Relaxed surfaces of HgIn2Te2 (R-3m)

Miller indices refer to the conventional cell with roughly a = 4.3 Å, c = 34.7 Å. A slab's termination, or an adsorbate's site, needn't be the most stable one. Unless it was free, the lattice is the bulk crystal's, which may come from another functional.

A (0001) slab (HgIn2Te2), relaxed in r2SCAN+rVV10:
5
Lattice="4.2705 0 0 -2.1353 3.6984 0 0 0 22.6426" pbc="T T F"
Te 0 0 7.171
In 0 2.466 8.582
Hg 0 2.466 11.321
In 0 2.466 14.06
Te 2.135 1.233 15.471
